Relaxed structures: Imma SiB3(010) on P4/nmm BiOI(001)

2 cells of SiB3(010) on 6 of BiOI(001), with [100] along [100]; the film is strained by −3.4% and −4.3% in the plane and +1.5% along its normal. The learned potential PET-MAD placed the film on the substrate, for up to three pairs of terminations. DFT then relaxed up to 6 Å on each side of the interface, with the rest of the substrate held and the rest of the film rigid, and the same atoms of each slab alone.

The interface (192 B, 24 Bi, 24 I, 24 O and 64 Si atoms), relaxed in r2SCAN+rVV10:
328
Lattice="7.9895 0 0 0 11.9842 0 0 0 56" pbc="T T F"
I 1.996 0.003 6.572
I 5.991 0.003 6.572
I 1.996 3.998 6.572
I 5.991 3.998 6.572
I 1.996 7.993 6.572
I 5.991 7.993 6.572
Bi 3.992 1.995 8.431
Bi 7.986 1.995 8.431
Bi 3.992 5.989 8.431
Bi 7.986 5.989 8.431
Bi 3.992 9.984 8.431
Bi 7.986 9.984 8.431
O 0 0 9.648
O 3.995 0 9.648
O 1.997 1.996 9.647
O 5.992 1.996 9.647
O 0 3.994 9.648
O 3.995 3.994 9.648
O 1.997 5.991 9.647
O 5.992 5.991 9.647
O 0 7.989 9.648
O 3.995 7.989 9.648
O 1.997 9.985 9.647
O 5.992 9.985 9.647
Bi 1.997 0 10.868
Bi 5.992 0 10.868
Bi 1.997 3.995 10.868
Bi 5.992 3.995 10.868
Bi 1.997 7.99 10.868
Bi 5.992 7.99 10.868
I 0 1.997 12.71
I 3.995 1.997 12.71
I 0 5.992 12.71
I 3.995 5.992 12.71
I 0 9.987 12.71
I 3.995 9.987 12.71
I 1.997 0 15.812
I 5.992 0 15.812
I 1.997 3.995 15.812
I 5.992 3.995 15.812
I 1.997 7.99 15.812
I 5.992 7.99 15.812
Bi 0 1.997 17.655
Bi 3.995 1.997 17.655
Bi 0 5.992 17.655
Bi 3.995 5.992 17.655
Bi 0 9.987 17.655
Bi 3.995 9.987 17.655
O 0.008 0.01 18.881
O 3.998 0.009 18.89
O 1.994 1.992 18.878
O 5.996 2 18.876
O 3.995 3.986 18.891
O 7.985 3.987 18.882
O 1.991 5.98 18.867
O 5.994 5.972 18.87
O 0.001 7.989 18.851
O 3.995 7.991 18.861
O 2 10.001 18.871
O 6 9.996 18.868
Bi 1.975 0.005 20.084
Bi 6.008 0.011 20.102
Bi 1.98 3.98 20.102
Bi 6.017 3.984 20.084
Bi 1.978 7.98 20.079
Bi 6.011 7.991 20.079
I 3.951 6.066 21.889
I 4.056 9.918 21.897
I 0.007 2.001 21.965
I 3.997 1.979 22.045
I 7.984 5.984 21.951
I 0.012 9.989 21.951
Si 4.517 6.229 24.788
Si 3.684 10.005 24.785
Si 4.53 0.237 24.852
Si 3.674 4.019 24.888
Si 6.811 0.636 25.663
Si 1.397 3.598 25.659
Si 6.804 6.615 25.668
Si 1.412 9.609 25.664
B 2.935 0.654 26.096
B 5.279 3.578 26.099
B 2.92 6.636 26.064
B 5.288 9.59 26.062
B 1.026 0.612 26.223
B 7.185 3.623 26.224
B 1.019 6.596 26.207
B 7.195 9.626 26.207
B 1.995 7.996 26.633
B 6.214 8.229 26.629
B 2.001 2.008 26.653
B 6.212 2.227 26.656
B 6.197 4.991 26.668
B 2.022 5.227 26.657
B 6.191 10.993 26.656
B 2.013 11.228 26.671
B 3.489 1.565 27.497
B 4.724 2.669 27.5
B 4.716 4.538 27.506
B 3.5 5.692 27.495
B 3.491 7.553 27.465
B 4.718 8.67 27.464
B 4.711 10.53 27.494
B 3.495 11.683 27.506
B 0.686 1.527 27.68
B 7.527 2.71 27.681
B 7.527 4.528 27.699
B 0.689 5.693 27.69
B 0.686 7.516 27.665
B 7.524 8.704 27.664
B 7.523 10.527 27.69
B 0.684 11.694 27.7
B 2.129 2.009 28.482
B 6.084 2.228 28.484
B 6.074 4.98 28.501
B 2.145 5.25 28.494
B 2.133 8 28.461
B 6.076 8.221 28.459
B 6.066 10.97 28.493
B 2.138 11.242 28.502
B 3.058 0.629 28.967
B 5.154 3.608 28.967
B 3.064 6.626 28.953
B 5.147 9.595 28.951
B 1.254 0.621 29.064
B 6.958 3.617 29.065
B 1.258 6.613 29.053
B 6.953 9.607 29.053
Si 6.062 0.592 29.567
Si 2.149 3.643 29.569
Si 6.061 6.593 29.561
Si 2.15 9.629 29.563
Si 0.251 0.973 30.765
Si 3.951 0.973 30.768
Si 4.262 3.265 30.766
Si 7.961 3.261 30.767
Si 0.251 6.965 30.765
Si 3.951 6.965 30.768
Si 4.262 9.258 30.766
Si 7.961 9.253 30.767
Si 6.102 0.599 31.959
Si 2.111 3.64 31.963
Si 6.102 6.591 31.959
Si 2.111 9.632 31.963
B 1.196 0.632 32.524
B 3.006 0.635 32.52
B 5.209 3.604 32.521
B 7.019 3.609 32.524
B 1.196 6.624 32.524
B 3.006 6.627 32.52
B 5.209 9.597 32.521
B 7.019 9.601 32.524
B 6.114 4.973 33.021
B 2.1 5.26 33.021
B 6.114 10.965 33.021
B 2.1 11.252 33.021
B 2.109 2.009 33.068
B 6.105 2.23 33.069
B 2.109 8.001 33.068
B 6.105 8.222 33.069
B 4.692 4.535 33.929
B 7.522 4.531 33.938
B 0.693 5.699 33.938
B 3.523 5.694 33.928
B 4.692 10.527 33.929
B 7.522 10.523 33.938
B 0.693 11.691 33.938
B 3.523 11.686 33.928
B 0.697 1.539 33.964
B 3.527 1.534 33.953
B 4.689 2.702 33.954
B 7.518 2.699 33.965
B 0.697 7.531 33.964
B 3.527 7.526 33.953
B 4.689 8.694 33.954
B 7.518 8.691 33.965
B 6.106 5.004 34.825
B 2.109 5.227 34.824
B 6.106 10.996 34.825
B 2.109 11.219 34.824
B 2.121 1.976 34.871
B 6.095 2.263 34.87
B 2.121 7.968 34.871
B 6.095 8.255 34.87
B 1.214 0.608 35.372
B 3.024 0.613 35.37
B 5.192 3.625 35.369
B 7.002 3.631 35.374
B 1.214 6.6 35.372
B 3.024 6.606 35.37
B 5.192 9.617 35.369
B 7.002 9.623 35.374
Si 6.108 0.645 35.93
Si 2.103 3.597 35.927
Si 6.108 6.637 35.93
Si 2.103 9.589 35.927
Si 0.267 0.269 37.128
Si 3.966 0.265 37.129
Si 4.246 3.969 37.127
Si 7.946 3.969 37.13
Si 0.267 6.261 37.128
Si 3.966 6.257 37.129
Si 4.246 9.961 37.127
Si 7.946 9.961 37.13
Si 6.106 0.644 38.325
Si 2.107 3.595 38.321
Si 6.106 6.636 38.325
Si 2.107 9.587 38.321
B 1.214 0.608 38.883
B 3.024 0.613 38.886
B 5.191 3.628 38.886
B 7 3.631 38.882
B 1.214 6.601 38.883
B 3.024 6.605 38.886
B 5.191 9.62 38.886
B 7 9.624 38.882
B 2.119 1.977 39.383
B 6.095 2.264 39.384
B 6.104 5.005 39.43
B 2.11 5.226 39.431
B 2.119 7.969 39.383
B 6.095 8.256 39.384
B 6.104 10.997 39.43
B 2.11 11.218 39.431
B 0.697 1.539 40.291
B 3.527 1.534 40.3
B 4.688 2.703 40.3
B 7.518 2.698 40.29
B 4.691 4.535 40.327
B 7.522 4.53 40.315
B 0.694 5.698 40.316
B 3.523 5.695 40.327
B 0.697 7.531 40.291
B 3.527 7.527 40.3
B 4.688 8.695 40.3
B 7.518 8.69 40.29
B 4.691 10.527 40.327
B 7.522 10.522 40.315
B 0.694 11.69 40.316
B 3.523 11.687 40.327
B 2.111 2.007 41.188
B 6.104 2.231 41.186
B 6.115 4.972 41.234
B 2.1 5.259 41.233
B 2.111 8 41.188
B 6.104 8.223 41.186
B 6.115 10.964 41.234
B 2.1 11.251 41.233
B 1.197 0.629 41.731
B 3.007 0.635 41.737
B 5.209 3.604 41.734
B 7.019 3.609 41.732
B 1.197 6.621 41.731
B 3.007 6.627 41.737
B 5.209 9.596 41.734
B 7.019 9.602 41.732
Si 6.097 0.601 42.289
Si 2.114 3.641 42.292
Si 6.097 6.593 42.289
Si 2.114 9.633 42.292
Si 0.251 0.973 43.489
Si 3.951 0.973 43.492
Si 4.262 3.265 43.491
Si 7.961 3.261 43.492
Si 0.251 6.965 43.489
Si 3.951 6.965 43.492
Si 4.262 9.258 43.491
Si 7.961 9.253 43.492
Si 6.128 0.596 44.682
Si 2.087 3.639 44.685
Si 6.128 6.588 44.682
Si 2.087 9.632 44.685
B 2.943 0.635 45.186
B 5.264 3.604 45.189
B 2.943 6.627 45.186
B 5.264 9.596 45.189
B 1.154 0.641 45.282
B 7.054 3.596 45.279
B 1.154 6.633 45.282
B 7.054 9.588 45.279
B 6.135 4.974 45.74
B 2.075 5.256 45.74
B 6.135 10.966 45.74
B 2.075 11.248 45.74
B 2.08 2.017 45.79
B 6.125 2.221 45.79
B 2.08 8.009 45.79
B 6.125 8.213 45.79
B 4.677 4.526 46.538
B 3.531 5.708 46.537
B 4.677 10.519 46.538
B 3.531 11.7 46.537
B 3.531 1.522 46.567
B 4.676 2.718 46.569
B 3.531 7.514 46.567
B 4.676 8.711 46.569
B 7.498 4.529 46.725
B 0.712 5.694 46.727
B 7.498 10.521 46.725
B 0.712 11.687 46.727
B 0.72 1.552 46.773
B 7.486 2.68 46.772
B 0.72 7.545 46.773
B 7.486 8.672 46.772
B 2.219 1.987 47.612
B 5.987 2.251 47.611
B 6.009 5.003 47.565
B 2.203 5.224 47.565
B 2.219 7.979 47.612
B 5.987 8.243 47.611
B 6.009 10.995 47.565
B 2.203 11.216 47.565
B 3.196 0.599 48.042
B 5.011 3.639 48.042
B 3.196 6.591 48.042
B 5.011 9.631 48.042
B 1.274 0.614 48.166
B 6.934 3.618 48.167
B 1.274 6.606 48.166
B 6.934 9.61 48.167
Si 5.348 0.633 48.515
Si 2.864 3.603 48.521
Si 5.348 6.625 48.515
Si 2.864 9.595 48.521
Si 7.643 0.218 49.438
Si 0.565 4.023 49.436
Si 7.643 6.21 49.438
Si 0.565 10.015 49.436

The strained slab of Imma SiB3(010) alone (192 B and 64 Si atoms), relaxed in r2SCAN+rVV10:
256
Lattice="7.9895 0 0 0 11.9842 0 0 0 38.4" pbc="T T F"
Si 3.75 3.612 6.593
Si 4.728 1.464 7.016
Si 4.652 5.772 7.018
Si 3.374 10.295 7.372
Si 6.832 0.624 7.794
Si 1.528 3.611 7.812
Si 6.791 6.605 7.763
Si 1.259 9.576 7.753
B 2.998 0.641 8.235
B 2.989 6.515 8.228
B 5.22 3.633 8.276
B 5.246 9.704 8.284
B 1.028 0.623 8.379
B 7.209 3.624 8.375
B 1.007 6.558 8.358
B 7.169 9.652 8.381
B 2.034 7.946 8.704
B 6.179 8.251 8.729
B 1.991 1.999 8.819
B 6.182 2.243 8.81
B 6.186 5.011 8.842
B 6.223 11.038 8.849
B 2.065 11.222 8.825
B 1.994 5.202 8.864
B 3.502 7.539 9.611
B 4.719 8.682 9.635
B 3.498 1.562 9.675
B 4.701 2.704 9.697
B 4.696 4.531 9.716
B 3.485 5.675 9.693
B 4.749 10.573 9.711
B 3.539 11.715 9.721
B 0.686 1.509 9.847
B 7.524 2.694 9.837
B 0.692 7.526 9.786
B 7.516 8.694 9.798
B 7.525 4.521 9.856
B 0.677 5.706 9.861
B 7.542 10.512 9.858
B 0.712 11.674 9.853
B 2.126 2.01 10.64
B 6.07 2.227 10.646
B 2.137 8.011 10.586
B 6.08 8.218 10.608
B 6.073 4.977 10.675
B 2.12 5.266 10.682
B 6.112 10.975 10.695
B 2.169 11.244 10.683
B 3.05 6.641 11.123
B 5.178 9.596 11.137
B 1.265 0.613 11.231
B 3.055 0.645 11.156
B 5.165 3.61 11.16
B 6.96 3.607 11.228
B 1.245 6.644 11.208
B 6.973 9.587 11.215
Si 6.077 0.601 11.748
Si 2.141 3.652 11.737
Si 6.066 6.595 11.725
Si 2.16 9.62 11.724
Si 0.256 0.976 12.936
Si 3.957 0.976 12.939
Si 4.267 3.268 12.938
Si 7.966 3.264 12.939
Si 0.256 6.968 12.936
Si 3.957 6.968 12.939
Si 4.267 9.26 12.938
Si 7.966 9.256 12.939
Si 6.107 0.602 14.13
Si 2.116 3.643 14.134
Si 6.107 6.594 14.13
Si 2.116 9.635 14.134
B 1.202 0.634 14.695
B 3.011 0.638 14.691
B 5.214 3.607 14.692
B 7.024 3.612 14.695
B 1.202 6.627 14.695
B 3.011 6.63 14.691
B 5.214 9.599 14.692
B 7.024 9.604 14.695
B 2.114 2.012 15.239
B 6.11 2.232 15.24
B 6.119 4.976 15.192
B 2.105 5.263 15.193
B 2.114 8.004 15.239
B 6.11 8.224 15.24
B 6.119 10.968 15.192
B 2.105 11.255 15.193
B 0.702 1.542 16.136
B 3.533 1.537 16.124
B 4.694 2.705 16.125
B 7.524 2.702 16.136
B 4.697 4.538 16.1
B 7.527 4.533 16.11
B 0.698 5.701 16.109
B 3.529 5.697 16.099
B 0.702 7.534 16.136
B 3.533 7.529 16.124
B 4.694 8.697 16.125
B 7.524 8.694 16.136
B 4.697 10.53 16.1
B 7.527 10.525 16.11
B 0.698 11.694 16.109
B 3.529 11.689 16.099
B 2.126 1.979 17.043
B 6.101 2.266 17.042
B 6.111 5.006 16.997
B 2.114 5.23 16.995
B 2.126 7.971 17.043
B 6.101 8.258 17.042
B 6.111 10.998 16.997
B 2.114 11.222 16.995
B 1.22 0.61 17.543
B 3.029 0.616 17.541
B 5.197 3.628 17.54
B 7.007 3.633 17.546
B 1.22 6.603 17.543
B 3.029 6.608 17.541
B 5.197 9.62 17.54
B 7.007 9.626 17.546
Si 6.114 0.647 18.102
Si 2.108 3.6 18.098
Si 6.114 6.639 18.102
Si 2.108 9.592 18.098
Si 0.272 0.272 19.3
Si 3.972 0.268 19.301
Si 4.251 3.972 19.298
Si 7.951 3.972 19.301
Si 0.272 6.264 19.3
Si 3.972 6.26 19.301
Si 4.251 9.964 19.298
Si 7.951 9.964 19.301
Si 6.111 0.647 20.497
Si 2.113 3.598 20.493
Si 6.111 6.639 20.497
Si 2.113 9.59 20.493
B 1.219 0.611 21.055
B 3.03 0.616 21.058
B 5.197 3.63 21.057
B 7.006 3.634 21.054
B 1.219 6.603 21.055
B 3.03 6.608 21.058
B 5.197 9.623 21.057
B 7.006 9.626 21.054
B 2.124 1.98 21.555
B 6.1 2.267 21.555
B 6.109 5.008 21.602
B 2.116 5.228 21.602
B 2.124 7.972 21.555
B 6.1 8.259 21.555
B 6.109 11 21.602
B 2.116 11.22 21.602
B 0.702 1.542 22.462
B 3.533 1.537 22.472
B 4.693 2.705 22.471
B 7.524 2.701 22.462
B 4.697 4.538 22.498
B 7.527 4.533 22.486
B 0.699 5.701 22.488
B 3.529 5.698 22.498
B 0.702 7.534 22.462
B 3.533 7.529 22.472
B 4.693 8.697 22.471
B 7.524 8.693 22.462
B 4.697 10.53 22.498
B 7.527 10.525 22.486
B 0.699 11.693 22.488
B 3.529 11.69 22.498
B 2.117 2.01 23.359
B 6.109 2.234 23.357
B 6.121 4.975 23.405
B 2.106 5.262 23.404
B 2.117 8.002 23.359
B 6.109 8.226 23.357
B 6.121 10.967 23.405
B 2.106 11.254 23.404
B 1.203 0.632 23.902
B 3.012 0.637 23.908
B 5.214 3.606 23.906
B 7.024 3.612 23.904
B 1.203 6.624 23.902
B 3.012 6.63 23.908
B 5.214 9.598 23.906
B 7.024 9.604 23.904
Si 6.103 0.604 24.46
Si 2.119 3.644 24.464
Si 6.103 6.596 24.46
Si 2.119 9.636 24.464
Si 0.256 0.976 25.66
Si 3.957 0.976 25.663
Si 4.267 3.268 25.662
Si 7.966 3.264 25.663
Si 0.256 6.968 25.66
Si 3.957 6.968 25.663
Si 4.267 9.26 25.662
Si 7.966 9.256 25.663
Si 6.133 0.599 26.854
Si 2.092 3.642 26.856
Si 6.133 6.591 26.854
Si 2.092 9.634 26.856
B 2.949 0.638 27.358
B 5.269 3.607 27.36
B 2.949 6.63 27.358
B 5.269 9.599 27.36
B 1.159 0.643 27.453
B 7.059 3.599 27.451
B 1.159 6.636 27.453
B 7.059 9.591 27.451
B 6.14 4.977 27.911
B 2.08 5.258 27.911
B 6.14 10.969 27.911
B 2.08 11.251 27.911
B 2.085 2.02 27.962
B 6.13 2.224 27.962
B 2.085 8.012 27.962
B 6.13 8.216 27.962
B 3.536 1.524 28.739
B 4.681 2.721 28.74
B 4.682 4.529 28.71
B 3.537 5.711 28.708
B 3.536 7.516 28.739
B 4.681 8.713 28.74
B 4.682 10.521 28.71
B 3.537 11.703 28.708
B 0.726 1.555 28.945
B 7.491 2.683 28.943
B 7.503 4.532 28.897
B 0.718 5.697 28.899
B 0.726 7.547 28.945
B 7.491 8.675 28.943
B 7.503 10.524 28.897
B 0.718 11.689 28.899
B 6.014 5.006 29.737
B 2.208 5.227 29.736
B 6.014 10.998 29.737
B 2.208 11.219 29.736
B 2.224 1.99 29.784
B 5.992 2.254 29.782
B 2.224 7.982 29.784
B 5.992 8.246 29.782
B 3.202 0.602 30.213
B 5.016 3.642 30.213
B 3.202 6.594 30.213
B 5.016 9.634 30.213
B 1.279 0.617 30.338
B 6.94 3.621 30.338
B 1.279 6.609 30.338
B 6.94 9.613 30.338
Si 5.354 0.635 30.687
Si 2.87 3.606 30.693
Si 5.354 6.628 30.687
Si 2.87 9.598 30.693
Si 7.648 0.221 31.609
Si 0.57 4.026 31.607
Si 7.648 6.213 31.609
Si 0.57 10.018 31.607
